Relaxed structures: P6/mmm NdGa2(0001) on F-43m AlSb(111)B

4 cells of NdGa2(0001) on 4 of AlSb(111)B, with [2-1-10] along [10-1]; the film is strained by +3.0% and +3.0% in the plane and −3.4% along its normal. The learned potential PET-MAD placed the film on the substrate, for up to three pairs of terminations. DFT then relaxed up to 6 Å on each side of the interface, with the rest of the substrate held and the rest of the film rigid, and the same atoms of each slab alone.

The interface (28 Al, 24 Ga, 12 Nd and 28 Sb atoms), relaxed in r2SCAN+rVV10:
92
Lattice="8.7189 0 0 4.3594 7.5508 0 0 0 48" pbc="T T F"
Sb 4.366 0.295 6.848
Sb 2.45 3.615 6.846
Sb 6.287 3.62 6.848
Al 8.725 2.696 6.89
Al 6.704 6.192 6.888
Al 10.739 6.187 6.894
Sb 4.363 7.543 6.981
Al 4.37 0.004 9.534
Al 2.187 3.78 9.532
Al 6.548 3.781 9.533
Al 0.009 0.005 9.689
Sb 2.207 1.273 10.498
Sb 6.532 1.274 10.497
Sb 4.367 5.019 10.497
Sb 8.728 5.04 10.474
Al 2.18 1.258 13.152
Al 6.539 1.258 13.152
Al 4.359 5.034 13.152
Al 8.719 5.034 13.152
Sb 4.359 2.517 14.042
Sb 8.719 2.517 14.042
Sb 6.539 6.292 14.042
Sb 10.899 6.292 14.042
Al 4.359 2.517 16.711
Al 8.719 2.517 16.711
Al 6.539 6.292 16.711
Al 10.899 6.292 16.711
Sb 0 0 17.601
Sb 4.359 0 17.601
Sb 2.18 3.775 17.601
Sb 6.539 3.775 17.601
Al 0 0 20.271
Al 4.359 0 20.271
Al 2.18 3.775 20.271
Al 6.539 3.775 20.271
Sb 2.18 1.258 21.16
Sb 6.539 1.258 21.16
Sb 4.359 5.034 21.16
Sb 8.719 5.034 21.16
Al 2.18 1.258 23.83
Al 6.539 1.258 23.83
Al 4.359 5.034 23.83
Al 8.719 5.034 23.83
Sb 4.364 2.52 24.606
Sb 8.719 2.524 24.748
Sb 6.545 6.29 24.748
Sb 10.89 6.288 24.739
Al 4.403 2.543 27.2
Al 8.73 2.493 27.406
Al 10.764 6.216 27.393
Al 6.522 6.317 27.406
Sb 4.289 0.248 28.479
Sb 2.358 3.593 28.479
Sb 6.423 3.71 28.485
Sb 13.013 7.515 28.46
Al 8.754 5.056 28.744
Nd 8.725 2.532 30.705
Nd 6.554 6.293 30.705
Nd 10.859 6.272 30.71
Nd 4.381 2.531 30.787
Ga 6.561 1.249 32.599
Ga 4.36 5.06 32.599
Ga 2.172 1.256 32.678
Ga 10.895 3.782 32.841
Ga 8.714 5.033 32.81
Ga 8.721 7.548 32.841
Ga 6.546 3.782 32.862
Ga 0.01 0.008 32.964
Nd 4.364 2.522 34.891
Nd 8.732 2.52 34.904
Nd 6.546 6.305 34.904
Nd 10.906 6.299 34.902
Ga 0.009 0.008 36.921
Ga 4.369 0.008 36.921
Ga 2.189 1.266 36.921
Ga 6.548 1.266 36.921
Ga 2.189 3.783 36.921
Ga 6.548 3.783 36.921
Ga 4.369 5.042 36.921
Ga 8.728 5.042 36.921
Nd 4.374 2.524 39.104
Nd 8.733 2.524 39.104
Nd 6.554 6.299 39.104
Nd 10.913 6.299 39.104
Ga 0.011 0 40.894
Ga 4.37 0 40.894
Ga 2.19 1.258 40.893
Ga 6.55 1.258 40.893
Ga 2.19 3.775 40.894
Ga 6.55 3.775 40.894
Ga 4.37 5.033 40.893
Ga 8.729 5.033 40.893

The strained slab of P6/mmm NdGa2(0001) alone (24 Ga and 12 Nd atoms), relaxed in r2SCAN+rVV10:
36
Lattice="8.7189 0 0 4.3594 7.5508 0 0 0 24" pbc="T T F"
Nd 4.349 2.527 7.171
Nd 8.706 2.53 7.171
Nd 6.529 6.298 7.171
Nd 10.884 6.3 7.171
Ga 4.35 0.011 8.985
Ga 8.71 0.011 8.981
Ga 2.165 1.266 8.989
Ga 6.525 1.266 8.989
Ga 6.529 3.786 8.986
Ga 10.889 3.785 8.985
Ga 4.345 5.042 8.99
Ga 8.705 5.042 8.993
Nd 4.348 2.526 11.148
Nd 8.708 2.526 11.148
Nd 6.528 6.302 11.148
Nd 10.888 6.302 11.148
Ga 4.347 0.009 13.133
Ga 8.707 0.009 13.133
Ga 2.168 1.268 13.133
Ga 6.527 1.268 13.133
Ga 6.527 3.785 13.133
Ga 10.887 3.785 13.133
Ga 4.347 5.043 13.133
Ga 8.707 5.043 13.133
Nd 4.353 2.525 15.316
Nd 8.712 2.525 15.316
Nd 6.532 6.301 15.316
Nd 10.892 6.301 15.316
Ga 4.349 0.001 17.106
Ga 8.708 0.001 17.106
Ga 2.169 1.259 17.105
Ga 6.528 1.259 17.105
Ga 6.528 3.777 17.106
Ga 10.888 3.777 17.106
Ga 4.349 5.035 17.105
Ga 8.708 5.035 17.105

The interface (28 Al, 24 Ga, 12 Nd and 28 Sb atoms), relaxed in r2SCAN+rVV10:
92
Lattice="8.7189 0 0 4.3594 7.5508 0 0 0 50.4" pbc="T T F"
Sb 10.893 6.286 7.09
Al 10.906 4.044 8.785
Al 8.959 7.416 8.785
Al 12.836 7.406 8.775
Sb 2.177 1.254 9.31
Al 6.551 3.777 9.716
Sb 6.549 1.226 10.005
Sb 4.338 5.048 10.007
Sb 8.759 5.053 10.01
Al 2.179 1.258 12.274
Al 6.539 1.267 12.643
Al 4.367 5.029 12.644
Al 8.71 5.029 12.646
Sb 4.359 2.517 13.425
Sb 8.719 2.517 13.425
Sb 6.539 6.292 13.425
Sb 10.899 6.292 13.425
Al 4.359 2.517 16.094
Al 8.719 2.517 16.094
Al 6.539 6.292 16.094
Al 10.899 6.292 16.094
Sb 0 0 16.984
Sb 4.359 0 16.984
Sb 2.18 3.775 16.984
Sb 6.539 3.775 16.984
Al 0 0 19.654
Al 4.359 0 19.654
Al 2.18 3.775 19.654
Al 6.539 3.775 19.654
Sb 2.18 1.258 20.543
Sb 6.539 1.258 20.543
Sb 4.359 5.034 20.543
Sb 8.719 5.034 20.543
Al 2.18 1.258 23.213
Al 6.539 1.258 23.213
Al 4.359 5.034 23.213
Al 8.719 5.034 23.213
Sb 4.359 2.517 24.103
Sb 8.719 2.517 24.103
Sb 6.539 6.292 24.103
Sb 10.899 6.292 24.103
Al 4.326 2.499 26.753
Al 8.742 2.497 26.758
Al 6.533 6.325 26.758
Al 10.909 6.3 26.875
Sb 6.533 3.773 27.529
Sb 0.042 0.026 27.745
Sb 4.317 0.022 27.726
Sb 2.176 3.73 27.725
Al 6.526 3.768 30.163
Al 0.526 0.305 30.427
Al 3.855 0.347 30.398
Al 2.226 3.17 30.397
Sb 6.548 1.178 30.835
Sb 4.294 5.083 30.835
Sb 8.774 5.068 30.845
Nd 4.385 2.533 32.877
Nd 8.678 2.518 32.853
Nd 6.519 6.257 32.853
Nd 10.887 6.286 32.873
Ga 6.544 3.779 34.789
Ga 10.889 3.774 34.83
Ga 8.712 7.545 34.83
Ga 13.069 7.546 34.87
Ga 2.171 1.254 34.995
Ga 6.526 1.26 35.151
Ga 4.354 5.023 35.151
Ga 8.711 5.03 35.184
Nd 4.328 2.499 37.099
Nd 8.703 2.5 37.092
Nd 6.516 6.287 37.092
Nd 10.878 6.281 37.098
Ga 2.154 1.245 39.133
Ga 6.514 1.245 39.133
Ga 6.514 3.762 39.133
Ga 10.873 3.762 39.133
Ga 4.334 5.021 39.133
Ga 8.694 5.021 39.133
Ga 8.694 7.537 39.133
Ga 13.053 7.537 39.133
Nd 4.339 2.503 41.316
Nd 8.699 2.503 41.316
Nd 6.519 6.278 41.316
Nd 10.879 6.278 41.316
Ga 2.156 1.237 43.105
Ga 6.515 1.237 43.105
Ga 6.515 3.754 43.106
Ga 10.875 3.754 43.106
Ga 4.335 5.012 43.105
Ga 8.695 5.012 43.105
Ga 8.695 7.529 43.106
Ga 13.054 7.529 43.106

The interface (28 Al, 24 Ga, 12 Nd and 28 Sb atoms), relaxed in r2SCAN+rVV10:
92
Lattice="8.7189 0 0 4.3594 7.5508 0 0 0 48" pbc="T T F"
Sb 4.366 0.295 6.617
Sb 2.45 3.615 6.616
Sb 6.287 3.62 6.617
Al 8.725 2.696 6.659
Al 6.704 6.192 6.657
Al 10.739 6.187 6.664
Sb 4.363 7.543 6.75
Al 4.37 0.004 9.304
Al 2.187 3.78 9.302
Al 6.548 3.781 9.302
Al 0.009 0.005 9.458
Sb 8.728 5.04 10.244
Sb 2.207 1.273 10.267
Sb 6.532 1.274 10.267
Sb 4.367 5.019 10.266
Al 2.18 1.258 12.921
Al 6.539 1.258 12.921
Al 4.359 5.034 12.921
Al 8.719 5.034 12.921
Sb 4.359 2.517 13.811
Sb 8.719 2.517 13.811
Sb 6.539 6.292 13.811
Sb 10.899 6.292 13.811
Al 4.359 2.517 16.481
Al 8.719 2.517 16.481
Al 6.539 6.292 16.481
Al 10.899 6.292 16.481
Sb 0 0 17.37
Sb 4.359 0 17.37
Sb 2.18 3.775 17.37
Sb 6.539 3.775 17.37
Al 0 0 20.04
Al 4.359 0 20.04
Al 2.18 3.775 20.04
Al 6.539 3.775 20.04
Sb 2.18 1.258 20.93
Sb 6.539 1.258 20.93
Sb 4.359 5.034 20.93
Sb 8.719 5.034 20.93
Al 2.18 1.258 23.599
Al 6.539 1.258 23.599
Al 4.359 5.034 23.599
Al 8.719 5.034 23.599
Sb 4.36 2.521 24.499
Sb 8.717 2.517 24.456
Sb 6.54 6.293 24.489
Sb 10.902 6.292 24.499
Al 8.721 2.523 27.108
Al 4.367 2.494 27.173
Al 6.574 6.318 27.158
Al 10.88 6.318 27.173
Sb 4.365 0.008 28.098
Sb 2.201 3.793 28.069
Sb 6.529 3.814 28.075
Sb 4.384 7.531 28.076
Al 8.679 2.505 29.828
Ga 4.361 0.012 30.765
Ga 2.2 3.798 30.822
Ga 6.496 3.817 30.829
Ga 4.364 7.51 30.829
Ga 2.185 1.256 31.262
Ga 6.523 1.26 31.273
Ga 4.34 5.034 31.325
Ga 8.71 5.056 31.262
Nd 4.341 2.499 32.88
Nd 8.705 2.519 32.906
Nd 6.537 6.302 32.888
Nd 10.865 6.302 32.88
Ga 4.34 0 34.968
Ga 8.699 0 34.968
Ga 2.16 1.259 34.968
Ga 6.519 1.259 34.968
Ga 6.519 3.776 34.968
Ga 10.879 3.776 34.968
Ga 4.34 5.034 34.968
Ga 8.699 5.034 34.968
Nd 4.346 2.516 37.094
Nd 8.706 2.516 37.094
Nd 6.526 6.291 37.094
Nd 10.886 6.291 37.094
Ga 2.162 1.253 39.363
Ga 6.521 1.253 39.363
Ga 6.521 3.771 39.385
Ga 10.88 3.771 39.385
Ga 4.342 5.028 39.363
Ga 8.701 5.028 39.363
Ga 8.7 7.546 39.385
Ga 13.06 7.546 39.385
Nd 4.339 2.517 41.234
Nd 8.699 2.517 41.234
Nd 6.519 6.292 41.234
Nd 10.878 6.292 41.234

The strained slab of P6/mmm NdGa2(0001) alone (24 Ga and 12 Nd atoms), relaxed in r2SCAN+rVV10:
36
Lattice="8.7189 0 0 4.3594 7.5508 0 0 0 24" pbc="T T F"
Ga 4.344 0.011 7.019
Ga 8.703 0.011 7.019
Ga 2.154 1.264 7.02
Ga 6.514 1.264 7.02
Ga 6.523 3.787 7.019
Ga 10.883 3.787 7.019
Ga 4.334 5.039 7.02
Ga 8.693 5.039 7.02
Nd 4.339 2.525 8.733
Nd 8.698 2.525 8.733
Nd 6.518 6.301 8.733
Nd 10.878 6.301 8.733
Ga 4.338 0.009 10.854
Ga 8.697 0.009 10.854
Ga 2.158 1.268 10.854
Ga 6.517 1.268 10.854
Ga 6.518 3.784 10.854
Ga 10.877 3.784 10.854
Ga 4.338 5.043 10.854
Ga 8.697 5.043 10.854
Nd 4.345 2.525 12.98
Nd 8.704 2.525 12.98
Nd 6.524 6.3 12.98
Nd 10.884 6.3 12.98
Ga 2.16 1.262 15.249
Ga 6.52 1.262 15.249
Ga 4.34 5.037 15.249
Ga 8.699 5.037 15.249
Ga 4.339 0.004 15.271
Ga 8.699 0.004 15.271
Ga 6.519 3.78 15.271
Ga 10.878 3.78 15.271
Nd 4.337 2.526 17.12
Nd 8.697 2.526 17.12
Nd 6.517 6.301 17.12
Nd 10.877 6.301 17.12
